Crystal record: BaAl2Mn2O8 (P-3)

BaAl2Mn2O8 was built from BaAl2Ti2O8 (P-3; itself a constructed crystal) by replacing Ti by Zr, then replacing Zr by Mn.

Method
The geometry is from r2SCAN (VASP, 520 eV cutoff) under symmetry constraints. Single-point runs followed with the hybrid HSE06 (VASP). Values from PBEsol (VASP) follow a separate relaxation.

Computing times, on virtual CPUs of a shared Intel Xeon server
Method | k-points | One run
r2SCAN (VASP) | 5×5×3 | not given
r2SCAN (GPAW) | 5×5×3 | 17 min on 8 CPUs
PBEsol (VASP) | 5×5×3 | not given
SCAN (VASP) | 5×5×3 | not given
revPBE0 (VASP) | 3×3×2 | not given
HSE06 (VASP) | 3×3×2 | not given
One run is the wall time to compute the 13-atom cell from scratch, at fixed geometry with those k-points, plus any analysis of its bands, orbitals and charges, which differs between methods.

A machine-learned potential finds that this structure, once disturbed, distorts and gains at least 76 meV per atom. The formation energy's elemental references include antiferromagnetic fcc Mn. Bulk BaAl2Mn2O8 was computed with parallel spins. At its relaxed geometry under PBEsol, one antiparallel start ends within 15 meV per magnetic atom, so the true order is left open.

Structure
The crystal is trigonal, P-3 (No. 147), with a = 5.354 Å, c = 8.237 Å. Its sites are O 2d (1/3, 2/3, 0.491), 6g (0.4181, 0.0049, 0.199); Al 2d (1/3, 2/3, 0.280); Mn 2d (2/3, 1/3, 0.296); Ba 1a (0, 0, 0).

Properties
Property | r2SCAN | HSE06 | PBEsol
Band gap (eV) | 0.74 | 2.45 | 0.00
Formation energy (eV/atom) | −2.518 | n/a | −2.268
Spin moment per atom (μB) | 0.46 | 0.46 | 0.46
Volume per atom (Å³) | 15.73 | n/a | 15.64
Harmonic-mean electron mass (m_e) | 4.755 | n/a | n/a

In r2SCAN the valence edge is mainly Mn d and O p; the conduction edge is mainly Mn d and O p. revPBE0 typically makes a semiconductor's gap 0.6 eV too wide. The hybrid revPBE0 in the program VASP disagrees on the band gap, giving 3.24 eV. PBEsol+DMFT in the program w2dynamics has no result, as its self-consistent loop didn't settle.

Stability
At 0 K, the machine-learned potential SevenNet-l3i5 finds it unstable against strain.